Relaxed point defects in BaMgBiF (P4/nmm)

Each is one defect in a periodic cell, named by the atoms that it adds and removes. Nearby atoms may have rearranged, and its site needn't be the most stable one. Unless it was free, the lattice is the bulk crystal's, which may come from another functional.

Cu in place of one Mg atom (Ba12Bi12CuF12Mg11, charge +1), loosely relaxed in r2SCAN+rVV10:
48
Lattice="-4.6557 9.3115 0 -4.6557 0 -9.7481 -9.3115 -9.3115 0" pbc="T T T"
Mg -12.74 -5.879 -9.701
Mg -15.111 -3.455 -9.742
Mg -10.469 -3.531 -9.742
Mg -8.137 -1.156 -9.721
Mg -17.387 -1.081 -9.705
Mg -12.844 -1.101 -9.699
Mg -12.845 3.41 -9.704
Mg -8.134 3.483 -9.721
Bi -10.468 -1.188 -7.952
Bi -5.807 -1.138 -7.966
Bi -10.468 3.468 -7.967
Bi -5.805 3.513 -7.956
Bi -10.459 -5.96 -7.948
Bi -15.112 -1.032 -7.935
Ba -12.791 -3.488 -6.187
Ba -8.129 -3.501 -6.202
Ba -8.139 1.162 -6.178
Ba -8.144 5.832 -6.192
Ba -12.806 -8.142 -6.133
Ba -12.779 1.16 -6.142
F -8.127 -5.806 -4.86
F -10.457 -3.503 -4.892
F -12.782 -1.186 -4.853
F -8.127 -1.188 -4.877
F -10.45 1.161 -4.865
F -8.131 3.501 -4.875
F -10.467 5.824 -4.879
F -5.814 5.834 -4.882
F -10.462 -8.144 -4.836
F -12.791 -5.798 -4.847
F -5.828 1.173 -4.85
F -8.138 8.127 -4.846
Ba -10.449 -5.816 -3.543
Ba -10.449 -1.176 -3.548
Ba -5.818 -1.171 -3.546
Ba -10.456 3.49 -3.544
Ba -5.815 3.5 -3.549
Ba -5.798 8.146 -3.543
Bi -12.784 -3.47 -1.757
Bi -8.133 -3.494 -1.756
Bi -12.706 1.18 -1.798
Bi -8.212 1.151 -1.802
Bi -3.476 1.166 -1.805
Bi -8.138 5.791 -1.752
Cu -10.457 1.15 -0.086
Mg -5.832 1.152 -0.072
Mg -1.12 1.174 -0.073
Mg -5.804 5.821 -0.003

Cu in place of one Mg atom (Ba12Bi12CuF12Mg11, atomic moments summing to 0.8 μB), loosely relaxed in r2SCAN+rVV10:
48
Lattice="-4.6557 9.3115 0 -4.6557 0 -9.7481 -9.3115 -9.3115 0" pbc="T T T"
Mg -12.733 -5.891 -9.729
Mg -15.114 -3.47 -9.726
Mg -10.488 -3.513 -9.728
Mg -8.148 -1.157 -9.74
Mg -17.38 -1.085 -9.729
Mg -12.874 -1.092 -9.728
Mg -12.877 3.414 -9.731
Mg -8.142 3.484 -9.739
Bi -10.484 -1.166 -7.956
Bi -5.802 -1.137 -7.963
Bi -10.487 3.471 -7.975
Bi -5.805 3.489 -7.957
Bi -10.474 -5.911 -7.942
Bi -15.135 -1.073 -7.926
Ba -12.805 -8.151 -6.181
Ba -12.801 -3.49 -6.202
Ba -8.147 -3.493 -6.217
Ba -12.801 1.165 -6.187
Ba -8.153 1.162 -6.195
Ba -8.153 5.829 -6.208
F -10.473 -8.145 -4.857
F -12.804 -5.813 -4.861
F -8.136 -5.807 -4.874
F -10.468 -3.49 -4.89
F -5.825 -3.488 -4.888
F -12.792 -1.179 -4.87
F -8.141 -1.181 -4.886
F -10.471 1.168 -4.88
F -5.83 1.169 -4.867
F -8.142 3.498 -4.885
F -5.824 5.822 -4.88
F -8.148 8.131 -4.86
Ba -10.459 -5.817 -3.552
Ba -5.827 -1.17 -3.552
Ba -5.805 8.145 -3.552
Ba -10.465 -1.168 -3.545
Ba -10.47 3.489 -3.541
Ba -5.825 3.492 -3.548
Bi -12.785 -3.476 -1.781
Bi -8.141 -3.501 -1.774
Bi -12.725 1.171 -1.808
Bi -8.224 1.171 -1.812
Bi -3.49 1.167 -1.825
Bi -8.165 5.79 -1.78
Mg -5.848 1.158 -0.072
Mg -1.13 1.166 -0.071
Cu -10.48 1.154 -0.048
Mg -5.817 5.823 -0.012

Cu in place of one Mg atom (Ba24Bi24CuF24Mg23, charge -1), relaxed in r2SCAN+rVV10:
96
Lattice="9.3115 -4.6557 -9.7481 9.3115 4.6557 9.7481 4.6557 -9.3115 9.7481" pbc="T T T"
Ba 10.493 -3.487 -6.233
F 10.47 -5.812 -4.859
F 8.151 -3.495 -4.872
F 12.807 -3.501 -4.862
Ba 8.143 -5.811 -3.543
Ba 12.809 -5.825 -3.549
Bi 10.481 -8.151 -1.798
Bi 5.796 -3.475 -1.781
Bi 10.472 -3.487 -1.793
Bi 15.14 -3.486 -1.79
Mg 12.839 -12.801 -0.052
Mg 10.485 -10.483 0.003
Mg 12.829 -8.169 0.003
Mg 10.475 -5.82 0.002
Mg 15.148 -5.821 0
Mg 8.12 -3.471 0.003
Mg 12.807 -3.489 0.005
Mg 10.464 -1.156 0.007
Mg 15.143 -1.153 0.009
Mg 1.265 -1.062 0.001
Mg 5.718 -1.065 -0.002
Mg 3.488 -3.46 0.061
Bi 12.823 -10.492 1.784
Bi 8.139 -5.819 1.794
Bi 12.808 -5.822 1.801
Bi 17.467 -5.803 1.813
Bi 12.803 -1.158 1.806
Bi 3.492 -1.108 1.828
Bi 8.127 -1.143 1.784
Bi 17.479 -1.14 1.788
Ba 15.14 -8.159 3.533
Ba 5.818 -3.474 3.539
Ba 10.465 -3.485 3.549
Ba 19.801 -3.473 3.54
Ba 5.807 1.167 3.516
Ba 10.478 -8.149 3.554
Ba 15.134 -3.484 3.553
Ba 10.469 1.168 3.551
Ba 15.137 1.17 3.551
F 10.469 -10.475 4.869
F 15.118 -10.472 4.884
F 8.149 -8.153 4.859
F 12.811 -8.155 4.865
F 17.461 -8.147 4.872
F 5.818 -5.807 4.864
F 10.468 -5.81 4.863
F 15.125 -5.817 4.872
F 19.789 -5.814 4.873
F 3.5 -3.501 4.883
F 8.148 -3.496 4.874
F 12.8 -3.494 4.875
F 17.464 -3.483 4.875
F 5.825 -1.157 4.887
F 10.471 -1.16 4.878
F 15.125 -1.158 4.882
F 8.148 1.156 4.878
F 12.804 1.161 4.875
Ba 8.144 -10.462 6.239
Ba 12.786 -10.475 6.211
Ba 17.458 -10.482 6.185
Ba 3.506 -5.834 6.208
Ba 8.143 -5.84 6.235
Ba 12.785 -5.832 6.207
Ba 17.46 -5.819 6.187
Ba 8.148 -1.169 6.212
Ba 12.793 -1.161 6.213
Bi 5.873 -8.149 7.921
Bi 10.421 -8.15 7.917
Bi 15.138 -8.15 7.935
Bi 19.78 -8.149 7.938
Bi 15.12 -3.499 7.946
Bi 5.841 -3.509 7.972
Bi 10.455 -3.511 7.967
Bi 10.492 1.183 7.97
Mg 12.767 -8.149 9.692
Mg 17.458 -8.147 9.743
Mg 5.922 -5.92 9.748
Mg 10.375 -5.922 9.745
Mg 15.118 -5.83 9.748
Mg 17.454 -3.495 9.743
Mg 10.475 -1.164 9.739
Mg 15.113 -1.162 9.741
Cu 8.152 -8.157 9.75
Mg 8.151 -3.523 9.811
Mg 12.776 -3.519 9.751
Mg 8.174 1.191 9.758
Bi 12.783 -5.842 11.529
Bi 17.456 -5.821 11.546
Bi 8.15 -5.874 11.575
Bi 12.797 -1.18 11.555
Ba 10.47 -3.502 13.283
Ba 15.127 -3.492 13.305
F 10.481 -5.817 14.632
F 15.129 -5.821 14.617
F 12.8 -3.503 14.617
Ba 12.815 -5.822 15.96
